Relaxed structures: PbHf2ZrO7

In PbHf2ZrO7, every Hf atom was replaced by Ti or Sn. Each began in the structure of PbHf2ZrO7, and the atoms and the lattice relaxed within its symmetry.

PbHf2ZrO7 (P21/m), relaxed in HSE06 (VASP):
{"group": "P2_1/m", "cell": {"a": 7.019, "b": 3.975, "c": 11.538, "beta": 98.1}, "sites": [["Hf", "2e", 0.3168, 0.75, 0.9312], ["Hf", "2e", 0.4527, 0.75, 0.6055], ["O", "2e", 0.0535, 0.75, 0.8592], ["O", "2e", 0.1595, 0.75, 0.5583], ["O", "2e", 0.2458, 0.75, 0.1049], ["O", "2e", 0.253, 0.25, 0.3279], ["O", "2e", 0.3634, 0.25, 0.9814], ["O", "2e", 0.4475, 0.75, 0.7854], ["O", "2e", 0.4711, 0.25, 0.5684], ["Pb", "2e", 0.0127, 0.75, 0.37], ["Zr", "2e", 0.2347, 0.25, 0.1555]]}

PbHf2ZrO7 (P21/m), relaxed in PBEsol (VASP):
{"group": "P2_1/m", "cell": {"a": 7.005, "b": 3.967, "c": 11.495, "beta": 97.91}, "sites": [["Hf", "2e", 0.3174, 0.75, 0.9314], ["Hf", "2e", 0.452, 0.75, 0.6054], ["O", "2e", 0.0545, 0.75, 0.8566], ["O", "2e", 0.1589, 0.75, 0.5595], ["O", "2e", 0.2433, 0.75, 0.1051], ["O", "2e", 0.2515, 0.25, 0.33], ["O", "2e", 0.3641, 0.25, 0.9814], ["O", "2e", 0.4489, 0.75, 0.7854], ["O", "2e", 0.4719, 0.25, 0.5691], ["Pb", "2e", 0.0123, 0.75, 0.3688], ["Zr", "2e", 0.2342, 0.25, 0.1565]]}

PbZrTi2O7 (P21/m), relaxed in PBEsol (VASP):
{"group": "P2_1/m", "cell": {"a": 6.768, "b": 3.838, "c": 11.039, "beta": 99.51}, "sites": [["O", "2e", 0.0725, 0.75, 0.845], ["O", "2e", 0.1774, 0.75, 0.5604], ["O", "2e", 0.2204, 0.75, 0.0901], ["O", "2e", 0.252, 0.25, 0.3316], ["O", "2e", 0.3651, 0.25, 0.9722], ["O", "2e", 0.4502, 0.75, 0.7837], ["O", "2e", 0.4781, 0.25, 0.5715], ["Pb", "2e", 0.0033, 0.25, 0.6403], ["Ti", "2e", 0.3217, 0.75, 0.9234], ["Ti", "2e", 0.4595, 0.75, 0.5983], ["Zr", "2e", 0.2344, 0.25, 0.1493]]}

PbZrTi2O7 (P21/m), relaxed in r2SCAN (VASP):
{"group": "P2_1/m", "cell": {"a": 6.79, "b": 3.859, "c": 11.084, "beta": 99.61}, "sites": [["O", "2e", 0.0724, 0.75, 0.8469], ["O", "2e", 0.1769, 0.75, 0.5588], ["O", "2e", 0.2237, 0.75, 0.0912], ["O", "2e", 0.2528, 0.25, 0.3312], ["O", "2e", 0.3651, 0.25, 0.9723], ["O", "2e", 0.4491, 0.75, 0.7837], ["O", "2e", 0.477, 0.25, 0.571], ["Pb", "2e", 0.006, 0.25, 0.6402], ["Ti", "2e", 0.322, 0.75, 0.9239], ["Ti", "2e", 0.4593, 0.75, 0.5984], ["Zr", "2e", 0.2342, 0.25, 0.1495]]}

PbZrSn2O7 (P21/m), relaxed in PBEsol (VASP):
{"group": "P2_1/m", "cell": {"a": 6.991, "b": 3.987, "c": 11.484, "beta": 98.57}, "sites": [["O", "2e", 0.0584, 0.75, 0.8466], ["O", "2e", 0.1578, 0.75, 0.5614], ["O", "2e", 0.2326, 0.75, 0.0963], ["O", "2e", 0.2539, 0.25, 0.3279], ["O", "2e", 0.3686, 0.25, 0.9828], ["O", "2e", 0.4607, 0.75, 0.7876], ["O", "2e", 0.476, 0.25, 0.57], ["Pb", "2e", 0.0136, 0.75, 0.3674], ["Sn", "2e", 0.3239, 0.75, 0.9292], ["Sn", "2e", 0.4519, 0.75, 0.6049], ["Zr", "2e", 0.224, 0.25, 0.1525]]}

PbZrSn2O7 (P21/m), relaxed in r2SCAN (VASP):
{"group": "P2_1/m", "cell": {"a": 6.999, "b": 3.996, "c": 11.473, "beta": 98.68}, "sites": [["O", "2e", 0.0579, 0.75, 0.8505], ["O", "2e", 0.1592, 0.75, 0.5591], ["O", "2e", 0.2376, 0.75, 0.0977], ["O", "2e", 0.2541, 0.25, 0.3287], ["O", "2e", 0.3695, 0.25, 0.9816], ["O", "2e", 0.4565, 0.75, 0.7865], ["O", "2e", 0.4741, 0.25, 0.5702], ["Pb", "2e", 0.0081, 0.75, 0.3669], ["Sn", "2e", 0.3248, 0.75, 0.9299], ["Sn", "2e", 0.4527, 0.75, 0.6043], ["Zr", "2e", 0.2252, 0.25, 0.1532]]}

PbZrTi2O7 (P21/m), held on the lattice of PbHf2ZrO7, relaxed in HSE06 (VASP):
{"group": "P2_1/m", "cell": {"a": 7.019, "b": 3.975, "c": 11.538, "beta": 98.1}, "sites": [["O", "2e", 0.0387, 0.75, 0.8507], ["O", "2e", 0.1949, 0.75, 0.5644], ["O", "2e", 0.2482, 0.75, 0.0915], ["O", "2e", 0.2749, 0.25, 0.3236], ["O", "2e", 0.3174, 0.25, 0.9616], ["O", "2e", 0.4373, 0.75, 0.8004], ["O", "2e", 0.4895, 0.25, 0.5655], ["Pb", "2e", 0.0672, 0.75, 0.3662], ["Ti", "2e", 0.2767, 0.75, 0.918], ["Ti", "2e", 0.4557, 0.75, 0.5929], ["Zr", "2e", 0.2674, 0.25, 0.1391]]}

PbZrTi2O7 (P21/m), held on the lattice of PbHf2ZrO7, relaxed in PBEsol (VASP):
{"group": "P2_1/m", "cell": {"a": 7.005, "b": 3.967, "c": 11.495, "beta": 97.91}, "sites": [["O", "2e", 0.0548, 0.75, 0.8549], ["O", "2e", 0.1923, 0.75, 0.5667], ["O", "2e", 0.2409, 0.75, 0.0938], ["O", "2e", 0.2642, 0.25, 0.3252], ["O", "2e", 0.3423, 0.25, 0.9684], ["O", "2e", 0.4454, 0.75, 0.7941], ["O", "2e", 0.4899, 0.25, 0.5669], ["Pb", "2e", 0.0571, 0.75, 0.3684], ["Ti", "2e", 0.2969, 0.75, 0.9213], ["Ti", "2e", 0.4575, 0.75, 0.596], ["Zr", "2e", 0.255, 0.25, 0.1421]]}

PbZrTi2O7 (P21/m), held on the lattice of PbHf2ZrO7, relaxed in r2SCAN (VASP):
{"group": "P2_1/m", "cell": {"a": 7.027, "b": 3.98, "c": 11.523, "beta": 98.06}, "sites": [["O", "2e", 0.0582, 0.75, 0.8565], ["O", "2e", 0.1911, 0.75, 0.5641], ["O", "2e", 0.2409, 0.75, 0.0948], ["O", "2e", 0.2638, 0.25, 0.3253], ["O", "2e", 0.3474, 0.25, 0.9704], ["O", "2e", 0.4453, 0.75, 0.7931], ["O", "2e", 0.4871, 0.25, 0.5665], ["Pb", "2e", 0.0495, 0.75, 0.3675], ["Ti", "2e", 0.3012, 0.75, 0.9223], ["Ti", "2e", 0.4573, 0.75, 0.5964], ["Zr", "2e", 0.2526, 0.25, 0.1433]]}
